Relaxed structures: Bi3TeS2

One point defect at a time was put into Bi3TeS2: S vacancy (6-fold site); Bi vacancy (next to 6 S). The perfect cell has 48 atoms. Its lattice was held, and the atoms relaxed.

Bi3TeS2 (P-3m1), relaxed in r2SCAN+D3(BJ) (our DFT code):
{"group": "P-3m1", "cell": {"a": 4.197, "c": 23.505}, "sites": [["Bi", "2c", 0, 0, 0.112], ["Bi", "2d", "1/3", "2/3", 0.4625], ["Bi", "2d", "1/3", "2/3", 0.7383], ["S", "2d", "1/3", "2/3", 0.1883], ["S", "2d", "1/3", "2/3", 0.9436], ["Te", "2c", 0, 0, 0.3389]]}

Bi3TeS2 (P-3m1), relaxed in r2SCAN+D4 (our DFT code):
{"group": "P-3m1", "cell": {"a": 4.201, "c": 23.732}, "sites": [["Bi", "2c", 0, 0, 0.1124], ["Bi", "2d", "1/3", "2/3", 0.4628], ["Bi", "2d", "1/3", "2/3", 0.7389], ["S", "2d", "1/3", "2/3", 0.1881], ["S", "2d", "1/3", "2/3", 0.9427], ["Te", "2c", 0, 0, 0.3376]]}

A neutral S vacancy (6-fold site) in Bi3TeS2 (P-3m1), 48-atom cell, relaxed in r2SCAN+D3(BJ) (our DFT code):
{"group": "P3m1", "cell": {"a": 8.395, "c": 23.505}, "sites": [["Bi", "1a", 0, 0, 0.2618], ["Bi", "1a", 0, 0, 0.5385], ["Bi", "1b", "1/3", "2/3", 0.1114], ["Bi", "1b", "1/3", "2/3", 0.887], ["Bi", "1c", "2/3", "1/3", 0.465], ["Bi", "1c", "2/3", "1/3", 0.7372], ["Bi", "3d", 0, 0.5, 0.2616], ["Bi", "3d", 0.0013, 0.5006, 0.5386], ["Bi", "3d", 0.1652, 0.3305, 0.7418], ["Bi", "3d", 0.1664, 0.3329, 0.4641], ["Bi", "3d", 0.3196, 0.1598, 0.8846], ["Bi", "3d", 0.3337, 0.1668, 0.1117], ["S", "1a", 0, 0, 0.0567], ["S", "1c", "2/3", "1/3", 0.1878], ["S", "1c", "2/3", "1/3", 0.9329], ["S", "3d", 0.0172, 0.5086, 0.8116], ["S", "3d", 0.16, 0.3199, 0.9424], ["S", "3d", 0.1672, 0.3344, 0.1878], ["S", "3d", 0.5002, 0.0004, 0.0555], ["Te", "1b", "1/3", "2/3", 0.3389], ["Te", "1b", "1/3", "2/3", 0.6659], ["Te", "3d", 0.3331, 0.1666, 0.6627], ["Te", "3d", 0.3333, 0.1666, 0.339]]}

A neutral S vacancy (6-fold site) in Bi3TeS2 (P-3m1), 48-atom cell, relaxed in rVV10 (our DFT code):
{"group": "P3m1", "cell": {"a": 8.573, "c": 23.239}, "sites": [["Bi", "1a", 0, 0, 0.2633], ["Bi", "1a", 0, 0, 0.5395], ["Bi", "1b", "1/3", "2/3", 0.1091], ["Bi", "1b", "1/3", "2/3", 0.8895], ["Bi", "1c", "2/3", "1/3", 0.464], ["Bi", "1c", "2/3", "1/3", 0.7363], ["Bi", "3d", 0, 0.5, 0.2628], ["Bi", "3d", 0.0014, 0.5007, 0.54], ["Bi", "3d", 0.165, 0.33, 0.7403], ["Bi", "3d", 0.1665, 0.333, 0.4628], ["Bi", "3d", 0.3236, 0.1618, 0.887], ["Bi", "3d", 0.3338, 0.1669, 0.1093], ["S", "1a", 0, 0, 0.053], ["S", "1c", "2/3", "1/3", 0.1877], ["S", "1c", "2/3", "1/3", 0.9388], ["S", "3d", 0.0116, 0.5058, 0.8116], ["S", "3d", 0.1616, 0.3233, 0.9456], ["S", "3d", 0.1673, 0.3345, 0.1876], ["S", "3d", 0.5003, 0.0006, 0.0518], ["Te", "1b", "1/3", "2/3", 0.3425], ["Te", "1b", "1/3", "2/3", 0.6617], ["Te", "3d", 0.3319, 0.1659, 0.6592], ["Te", "3d", 0.3337, 0.1668, 0.3426]]}

A neutral S vacancy (6-fold site) in Bi3TeS2 (P-3m1), 48-atom cell, relaxed in r2SCAN+D4 (our DFT code):
{"group": "P3m1", "cell": {"a": 8.401, "c": 23.732}, "sites": [["Bi", "1a", 0, 0, 0.2611], ["Bi", "1a", 0, 0, 0.5381], ["Bi", "1b", "1/3", "2/3", 0.1119], ["Bi", "1b", "1/3", "2/3", 0.8864], ["Bi", "1c", "2/3", "1/3", 0.4653], ["Bi", "1c", "2/3", "1/3", 0.7376], ["Bi", "3d", 0.0013, 0.5006, 0.5382], ["Bi", "3d", 0.1653, 0.3307, 0.7425], ["Bi", "3d", 0.1664, 0.3328, 0.4643], ["Bi", "3d", 0.3195, 0.1597, 0.8844], ["Bi", "3d", 0.3336, 0.1668, 0.1121], ["Bi", "3d", 0.5, 0, 0.261], ["S", "1a", 0, 0, 0.0576], ["S", "1c", "2/3", "1/3", 0.1877], ["S", "1c", "2/3", "1/3", 0.9321], ["S", "3d", 0.0178, 0.5089, 0.8118], ["S", "3d", 0.1598, 0.3196, 0.9416], ["S", "3d", 0.1671, 0.3342, 0.1876], ["S", "3d", 0.5001, 0.0003, 0.0565], ["Te", "1b", "1/3", "2/3", 0.3375], ["Te", "1b", "1/3", "2/3", 0.6673], ["Te", "3d", 0.3331, 0.1666, 0.664], ["Te", "3d", 0.3332, 0.1666, 0.3376]]}

A neutral S vacancy (6-fold site) in Bi3TeS2 (P-3m1), 48-atom cell, relaxed in LDA (CP2K):
{"group": "P3m1", "cell": {"a": 8.355, "c": 22.352}, "sites": [["Bi", "1a", 0, 0, 0.2629], ["Bi", "1a", 0, 0, 0.5398], ["Bi", "1b", "1/3", "2/3", 0.108], ["Bi", "1b", "1/3", "2/3", 0.8912], ["Bi", "1c", "2/3", "1/3", 0.4638], ["Bi", "1c", "2/3", "1/3", 0.7379], ["Bi", "3d", 0.0009, 0.5005, 0.5404], ["Bi", "3d", 0.1646, 0.3292, 0.7408], ["Bi", "3d", 0.1666, 0.3332, 0.4629], ["Bi", "3d", 0.3236, 0.1618, 0.8877], ["Bi", "3d", 0.3339, 0.167, 0.1081], ["Bi", "3d", 0.5, 0, 0.2621], ["S", "1a", 0, 0, 0.0489], ["S", "1c", "2/3", "1/3", 0.1863], ["S", "1c", "2/3", "1/3", 0.9432], ["S", "3d", 0.0097, 0.5048, 0.8127], ["S", "3d", 0.1617, 0.3235, 0.9494], ["S", "3d", 0.1676, 0.3351, 0.1865], ["S", "3d", 0.5005, 0.0011, 0.0478], ["Te", "1b", "1/3", "2/3", 0.3434], ["Te", "1b", "1/3", "2/3", 0.6609], ["Te", "3d", 0.3322, 0.1661, 0.6581], ["Te", "3d", 0.3337, 0.1668, 0.3437]]}

A neutral Bi vacancy (next to 6 S) in Bi3TeS2 (P-3m1), 48-atom cell, relaxed in r2SCAN+D3(BJ) (our DFT code):
{"group": "P3m1", "cell": {"a": 8.395, "c": 23.505}, "sites": [["Bi", "1a", 0, 0, 0.8889], ["Bi", "1b", "1/3", "2/3", 0.4528], ["Bi", "1b", "1/3", "2/3", 0.7362], ["Bi", "1c", "2/3", "1/3", 0.2631], ["Bi", "1c", "2/3", "1/3", 0.5319], ["Bi", "3d", 0.001, 0.5005, 0.8883], ["Bi", "3d", 0.0166, 0.5083, 0.1075], ["Bi", "3d", 0.1646, 0.3292, 0.2644], ["Bi", "3d", 0.1667, 0.3333, 0.5305], ["Bi", "3d", 0.3335, 0.1668, 0.7361], ["Bi", "3d", 0.335, 0.1675, 0.454], ["S", "1b", "1/3", "2/3", 0.1969], ["S", "1b", "1/3", "2/3", 0.9434], ["S", "1c", "2/3", "1/3", 0.0565], ["S", "1c", "2/3", "1/3", 0.8089], ["S", "3d", 0.1667, 0.3334, 0.8094], ["S", "3d", 0.1735, 0.3469, 0.058], ["S", "3d", 0.3329, 0.1665, 0.9436], ["S", "3d", 0.3391, 0.1695, 0.2029], ["Te", "1a", 0, 0, 0.3465], ["Te", "1a", 0, 0, 0.6579], ["Te", "3d", 0.0002, 0.5001, 0.6581], ["Te", "3d", 0.0052, 0.5026, 0.3499]]}

A neutral Bi vacancy (next to 6 S) in Bi3TeS2 (P-3m1), 48-atom cell, relaxed in rVV10 (our DFT code):
{"group": "P3m1", "cell": {"a": 8.573, "c": 23.239}, "sites": [["Bi", "1a", 0, 0, 0.8938], ["Bi", "1b", "1/3", "2/3", 0.4499], ["Bi", "1b", "1/3", "2/3", 0.738], ["Bi", "1c", "2/3", "1/3", 0.2573], ["Bi", "1c", "2/3", "1/3", 0.5367], ["Bi", "3d", 0.0008, 0.5004, 0.8927], ["Bi", "3d", 0.0145, 0.5073, 0.1034], ["Bi", "3d", 0.1646, 0.3292, 0.2609], ["Bi", "3d", 0.1689, 0.3377, 0.5362], ["Bi", "3d", 0.3331, 0.1666, 0.7378], ["Bi", "3d", 0.334, 0.167, 0.4558], ["S", "1b", "1/3", "2/3", 0.1921], ["S", "1b", "1/3", "2/3", 0.9495], ["S", "1c", "2/3", "1/3", 0.0503], ["S", "1c", "2/3", "1/3", 0.8116], ["S", "3d", 0.1666, 0.3333, 0.8123], ["S", "3d", 0.1723, 0.3445, 0.0529], ["S", "3d", 0.333, 0.1665, 0.9498], ["S", "3d", 0.3402, 0.1701, 0.1962], ["Te", "1a", 0, 0, 0.3451], ["Te", "1a", 0, 0, 0.6569], ["Te", "3d", 0.0002, 0.5001, 0.6576], ["Te", "3d", 0.0033, 0.5017, 0.3474]]}

A neutral Bi vacancy (next to 6 S) in Bi3TeS2 (P-3m1), 48-atom cell, relaxed in r2SCAN+D4 (our DFT code):
{"group": "P3m1", "cell": {"a": 8.401, "c": 23.732}, "sites": [["Bi", "1a", 0, 0, 0.8878], ["Bi", "1b", "1/3", "2/3", 0.4522], ["Bi", "1b", "1/3", "2/3", 0.7362], ["Bi", "1c", "2/3", "1/3", 0.2637], ["Bi", "1c", "2/3", "1/3", 0.5308], ["Bi", "3d", 0.0009, 0.5004, 0.8873], ["Bi", "3d", 0.017, 0.5085, 0.1082], ["Bi", "3d", 0.1647, 0.3295, 0.2649], ["Bi", "3d", 0.1667, 0.3333, 0.5294], ["Bi", "3d", 0.3335, 0.1668, 0.7362], ["Bi", "3d", 0.3349, 0.1675, 0.4535], ["S", "1b", "1/3", "2/3", 0.1977], ["S", "1b", "1/3", "2/3", 0.942], ["S", "1c", "2/3", "1/3", 0.0578], ["S", "1c", "2/3", "1/3", 0.8086], ["S", "3d", 0.1666, 0.3332, 0.8091], ["S", "3d", 0.1739, 0.3478, 0.0591], ["S", "3d", 0.3331, 0.1666, 0.9421], ["S", "3d", 0.3393, 0.1697, 0.2043], ["Te", "1a", 0, 0, 0.3462], ["Te", "1a", 0, 0, 0.6588], ["Te", "3d", 0.0003, 0.5001, 0.6589], ["Te", "3d", 0.0055, 0.5028, 0.3501]]}

A neutral Bi vacancy (next to 6 S) in Bi3TeS2 (P-3m1), 48-atom cell, relaxed in LDA (CP2K):
{"group": "P3m1", "cell": {"a": 8.355, "c": 22.352}, "sites": [["Bi", "1a", 0, 0, 0.894], ["Bi", "1b", "1/3", "2/3", 0.4541], ["Bi", "1b", "1/3", "2/3", 0.738], ["Bi", "1c", "2/3", "1/3", 0.2581], ["Bi", "1c", "2/3", "1/3", 0.5374], ["Bi", "3d", 0.0016, 0.5008, 0.8942], ["Bi", "3d", 0.0129, 0.5065, 0.1036], ["Bi", "3d", 0.1647, 0.3293, 0.261], ["Bi", "3d", 0.1676, 0.3351, 0.5354], ["Bi", "3d", 0.334, 0.167, 0.7384], ["Bi", "3d", 0.3353, 0.1677, 0.457], ["S", "1b", "1/3", "2/3", 0.1899], ["S", "1b", "1/3", "2/3", 0.9558], ["S", "1c", "2/3", "1/3", 0.0468], ["S", "1c", "2/3", "1/3", 0.8128], ["S", "3d", 0.1661, 0.3321, 0.8134], ["S", "3d", 0.1752, 0.3504, 0.0479], ["S", "3d", 0.3336, 0.1668, 0.9535], ["S", "3d", 0.3416, 0.1708, 0.1931], ["Te", "1a", 0, 0, 0.346], ["Te", "1a", 0, 0, 0.6558], ["Te", "3d", 0.0004, 0.5002, 0.656], ["Te", "3d", 0.0043, 0.5021, 0.3473]]}
